Relaxed point defects in Sr5Al9 (R-3m)

Each is one defect in a periodic cell, named by the atoms that it adds and removes. Nearby atoms may have rearranged, and its site needn't be the most stable one. Unless it was free, the lattice is the bulk crystal's, which may come from another functional.

One Sr vacancy (Al36Sr19), relaxed in r2SCAN:
55
Lattice="11.7218 0 0 -5.8609 10.1513 0 23.4435 -13.5351 11.883" pbc="T T T"
Sr 5.861 0 0
Sr -2.93 5.076 0
Sr 2.93 5.076 0
Al 5.861 3.384 1.508
Al 8.725 -1.73 1.597
Al 14.718 -1.73 1.597
Al 11.722 3.46 1.597
Sr 2.784 1.607 1.702
Sr 8.938 1.607 1.702
Sr 5.861 6.937 1.702
Sr 0 6.768 1.809
Al 8.795 -3.439 3.622
Al 14.649 -3.439 3.622
Al 7.279 -0.815 3.622
Al 10.269 -0.839 3.641
Al 13.174 -0.839 3.641
Al 16.164 -0.815 3.622
Al 5.861 1.666 3.572
Al 11.722 1.677 3.641
Al 4.374 4.242 3.572
Al 7.348 4.242 3.572
Al 10.207 4.255 3.622
Al 13.237 4.255 3.622
Sr 11.722 -3.4 5.343
Sr 8.777 1.7 5.343
Sr 14.667 1.7 5.343
Sr 17.583 -3.384 5.356
Al 11.722 -6.768 5.942
Al 17.583 -6.768 5.942
Al 8.791 -1.692 5.942
Al 14.652 -1.692 5.942
Sr 14.638 -5.084 6.54
Sr 20.527 -5.084 6.54
Sr 11.722 0 6.527
Sr 17.583 0.017 6.54
Al 17.583 -5.061 8.242
Al 16.13 -2.545 8.242
Al 19.035 -2.545 8.242
Al 16.068 -7.639 8.261
Al 19.098 -7.639 8.261
Al 21.956 -7.626 8.312
Al 24.931 -7.626 8.312
Al 23.444 -5.05 8.312
Al 13.14 -2.568 8.261
Al 22.025 -2.568 8.261
Al 14.655 0.056 8.261
Al 20.51 0.056 8.261
Sr 29.304 -10.151 10.074
Sr 23.444 -10.321 10.181
Sr 20.366 -4.991 10.181
Sr 26.521 -4.991 10.181
Al 17.583 -6.844 10.286
Al 14.586 -1.654 10.286
Al 20.579 -1.654 10.286
Al 23.444 -6.768 10.375

One Al vacancy (Al35Sr20), relaxed in r2SCAN:
55
Lattice="11.7218 0 0 -5.8609 10.1513 0 23.4435 -13.5351 11.883" pbc="T T T"
Sr 11.722 0 0.015
Al 8.79 -1.693 1.524
Al 14.654 -1.693 1.524
Al 11.722 3.386 1.524
Sr 2.929 1.691 1.783
Sr 8.793 1.691 1.783
Sr 0 6.768 1.796
Sr 5.861 6.77 1.783
Al 8.813 -3.448 3.574
Al 14.631 -3.448 3.574
Al 7.281 -0.795 3.574
Al 10.289 -0.827 3.593
Al 13.154 -0.827 3.593
Al 16.162 -0.795 3.574
Al 5.861 1.696 3.604
Al 11.722 1.654 3.593
Al 4.399 4.228 3.604
Al 7.323 4.228 3.604
Al 10.19 4.243 3.574
Al 13.253 4.243 3.574
Sr 11.722 -3.4 5.336
Sr 17.583 -3.384 5.341
Sr 8.778 1.7 5.336
Sr 14.666 1.7 5.336
Al 8.799 -1.688 5.94
Al 14.645 -1.688 5.94
Al 5.861 3.384 5.928
Al 11.722 3.375 5.94
Sr 14.677 -5.061 6.546
Sr 20.488 -5.061 6.546
Sr 11.722 0 6.527
Sr 17.583 -0.029 6.546
Al 16.085 -7.638 8.27
Al 19.081 -7.638 8.27
Al 21.938 -7.637 8.299
Al 24.949 -7.637 8.299
Al 17.583 -5.044 8.304
Al 23.444 -5.029 8.299
Al 13.149 -2.554 8.27
Al 16.145 -2.553 8.304
Al 19.021 -2.553 8.304
Al 22.016 -2.554 8.27
Al 14.647 0.041 8.27
Al 20.518 0.041 8.27
Sr 23.444 -10.168 10.085
Sr 29.304 -10.151 10.12
Sr 20.499 -5.067 10.085
Sr 26.388 -5.067 10.085
Al 23.444 -6.768 10.348
Al 17.583 -6.814 10.368
Al 14.612 -1.669 10.368
Al 20.553 -1.669 10.368
Sr 20.615 -8.401 11.828
Sr 26.272 -8.401 11.828
Sr 23.444 -3.501 11.828

One interstitial N atom (Al9NSr5), relaxed in r2SCAN with the lattice free:
15
Lattice="-2.8745 -5.0631 -0.0653 -5.749 0 0 14.3725 8.2919 -11.8726" pbc="T T T"
Al 11.472 6.939 -10.565
Sr 8.597 5.032 -10.123
Al 4.319 2.528 -8.377
Al 7.126 2.528 -8.377
Al 5.723 5.02 -8.3
Sr -0.026 -0.026 -6.628
Al 2.848 1.62 -5.981
Sr 5.723 3.266 -5.333
Al -0.026 -1.78 -3.661
Al -1.43 0.712 -3.584
Al 1.377 0.712 -3.584
Sr -2.901 -1.792 -1.838
Al -5.775 -3.699 -1.396
N -2.901 0.006 -0.012
Sr -0.026 0.006 -0.012
